Relaxed point defects in AlVMn2 (Fm-3m)

Each is one defect in a periodic cell, named by the atoms that it adds and removes. Nearby atoms may have rearranged, and its site needn't be the most stable one. Unless it was free, the lattice is the bulk crystal's, which may come from another functional.

One Mn vacancy (Al16Mn31V16, net moment 63.3 μB), relaxed in r2SCAN:
63
Lattice="-6.0547 6.0547 -6.0547 6.0547 6.0547 -6.0547 6.0547 -6.0547 -6.0547" pbc="T T T"
Mn 4.566 4.566 -16.662
Al 6.046 3.021 -15.128
Al 3.021 6.046 -15.128
V 6.049 6.049 -15.132
Mn 4.516 1.526 -13.598
Mn 1.526 4.516 -13.598
Mn 4.534 4.534 -13.616
V 6.062 3.029 -12.111
Al 6.046 6.046 -12.103
V 3.029 6.062 -12.111
Al 0.079 0.079 -12.03
Al 2.948 2.948 -12.03
Mn 4.516 -1.489 -10.584
Mn 4.594 1.514 -10.596
Mn 7.568 1.514 -10.596
Mn 10.542 1.514 -10.596
Mn -1.489 4.516 -10.584
Mn 4.516 4.516 -10.608
Mn 1.514 4.594 -10.596
Mn 1.514 7.568 -10.596
Mn 1.514 10.542 -10.596
Al 2.948 0.079 -9.161
Al 0.079 2.948 -9.161
Al 6.046 -3.018 -9.089
V 6.062 -0.001 -9.081
V 3.033 3.033 -9.077
Al 6.061 3.036 -9.073
V 9.074 3.029 -9.081
Al -3.018 6.046 -9.089
V -0.001 6.062 -9.081
Al 3.036 6.061 -9.073
V 6.053 6.053 -9.09
V 3.029 9.074 -9.081
Mn 1.526 -1.489 -7.593
Mn 4.534 -1.507 -7.575
Mn -1.489 1.526 -7.593
Mn 4.516 1.502 -7.593
Mn 7.568 1.514 -7.568
Mn -1.507 4.534 -7.575
Mn 1.502 4.516 -7.593
Mn 4.548 4.548 -7.561
Mn 1.514 7.568 -7.568
Mn 4.566 -4.553 -7.543
Mn 1.514 1.514 -7.515
Mn -4.553 4.566 -7.543
Al 3.021 -3.018 -6.064
V 6.049 -3.022 -6.06
Al 6.046 0.007 -6.064
Al -3.018 3.021 -6.064
V 6.053 3.02 -6.056
V -3.022 6.049 -6.06
Al 0.007 6.046 -6.064
V 3.02 6.053 -6.056
V 3.029 -0.001 -6.047
V -0.001 3.029 -6.047
Al 3.036 3.036 -6.048
Mn 1.514 -1.514 -4.541
Mn -1.514 1.514 -4.541
Mn 1.514 1.514 -4.541
Mn 4.541 1.514 -4.541
Mn 1.514 4.541 -4.541
V 3.029 3.029 -3.035
Mn 1.514 1.514 -1.567

One V vacancy (Al16Mn32V15, net moment 71.6 μB), relaxed in r2SCAN:
63
Lattice="-6.0547 6.0547 -6.0547 6.0547 6.0547 -6.0547 6.0547 -6.0547 -6.0547" pbc="T T T"
Mn 4.552 4.552 -16.639
Mn 7.557 1.525 -13.612
Mn 7.557 4.53 -13.612
Mn 4.552 4.552 -13.635
Mn 1.525 7.557 -13.612
Mn 4.53 7.557 -13.612
Al 3.027 3.027 -12.168
V 3.027 0.009 -12.1
V 0.009 3.027 -12.1
V 6.046 3.027 -12.1
V 3.027 6.046 -12.1
Mn 7.557 -1.503 -10.584
Mn 7.58 1.503 -10.607
Mn 10.584 1.503 -10.607
Mn 1.557 1.557 -10.553
Mn 4.498 1.557 -10.553
Mn 1.557 4.498 -10.553
Mn 4.498 4.498 -10.553
Mn -1.503 7.557 -10.584
Mn 1.503 7.58 -10.607
Mn 1.503 10.584 -10.607
Al 3.027 -0.058 -9.082
V 0.009 0.009 -9.082
V 6.046 0.009 -9.082
Al 9.082 0 -9.082
Al -0.058 3.027 -9.082
Al 6.113 3.027 -9.082
V 0.009 6.046 -9.082
V 6.046 6.046 -9.082
Al 3.027 6.113 -9.082
Al 0 9.082 -9.082
Mn 4.552 -4.53 -7.557
Mn 4.552 -1.525 -7.557
Mn 7.557 -1.503 -7.58
Mn 1.557 1.557 -7.611
Mn 4.498 1.557 -7.611
Mn 1.557 4.498 -7.611
Mn 4.498 4.498 -7.611
Mn -4.53 4.552 -7.557
Mn -1.525 4.552 -7.557
Mn -1.503 7.557 -7.58
Al 3.027 -3.027 -6.055
Al 0 0 -6.055
V 3.027 0.009 -6.064
Al 6.055 0 -6.055
Al -3.027 3.027 -6.055
V 0.009 3.027 -6.064
V 6.046 3.027 -6.064
V 3.027 6.046 -6.064
Al 0 6.055 -6.055
Al 3.027 3.027 -5.997
Mn 1.525 -1.503 -4.552
Mn 4.53 -1.503 -4.552
Mn -1.503 1.525 -4.552
Mn -1.503 4.53 -4.552
Mn 1.503 1.503 -4.53
V 3.027 -3.027 -3.027
Al 3.027 0 -3.027
V -3.027 3.027 -3.027
Al 0 3.027 -3.027
V 3.027 3.027 -3.027
Mn 1.503 1.503 -1.525
Al 0 0 0

One Al vacancy (Al15Mn32V16, net moment 66.9 μB), relaxed in r2SCAN:
63
Lattice="-6.0547 6.0547 -6.0547 6.0547 6.0547 -6.0547 6.0547 -6.0547 -6.0547" pbc="T T T"
Mn 4.527 4.527 -13.614
Al 3.004 3.004 -12.109
V 6.055 3.027 -12.109
V 3.027 6.055 -12.109
Mn 1.425 1.425 -10.684
Mn 4.55 1.527 -10.582
Mn 7.56 1.527 -10.582
Mn 1.527 4.55 -10.582
Mn 4.527 4.527 -10.605
Mn 1.527 7.56 -10.582
Al 3.004 0 -9.105
V 6.055 0 -9.082
Al 9.105 0 -9.105
Al 0 3.004 -9.105
V 3.027 3.027 -9.082
Al 6.055 3.05 -9.059
V 0 6.055 -9.082
Al 3.05 6.055 -9.059
Al 0 9.105 -9.105
V 0 0 -9.007
Mn 1.527 -1.527 -7.56
Mn 4.527 -1.505 -7.582
Mn 7.582 -1.505 -7.582
Mn -1.527 1.527 -7.56
Mn 1.527 1.527 -7.56
Mn 4.527 1.505 -7.582
Mn 7.582 1.505 -7.582
Mn -1.505 4.527 -7.582
Mn 1.505 4.527 -7.582
Mn -1.505 7.582 -7.582
Mn 1.505 7.582 -7.582
Mn 4.63 4.63 -7.48
Al 3.05 -3.05 -6.055
V 6.055 -2.952 -6.055
Al 0 0 -6.055
V 3.027 0 -6.055
Al 6.055 0 -6.055
V 0 3.027 -6.055
V 6.055 2.952 -6.055
Al -3.05 3.05 -6.055
Al 3.05 3.05 -6.055
V -2.952 6.055 -6.055
Al 0 6.055 -6.055
V 2.952 6.055 -6.055
Mn 4.63 -4.63 -4.63
Mn -4.63 4.63 -4.63
Mn 4.63 4.63 -4.63
Mn 1.527 -1.527 -4.55
Mn 4.527 -1.505 -4.527
Mn -1.527 1.527 -4.55
Mn 1.527 1.527 -4.55
Mn 4.527 1.505 -4.527
Mn -1.505 4.527 -4.527
Mn 1.505 4.527 -4.527
V 0 0 -3.102
V 3.027 -3.027 -3.027
Al 3.004 0 -3.004
V -3.027 3.027 -3.027
Al 0 3.004 -3.004
V 3.027 3.027 -3.027
Mn 1.425 -1.425 -1.425
Mn -1.425 1.425 -1.425
Mn 1.425 1.425 -1.425
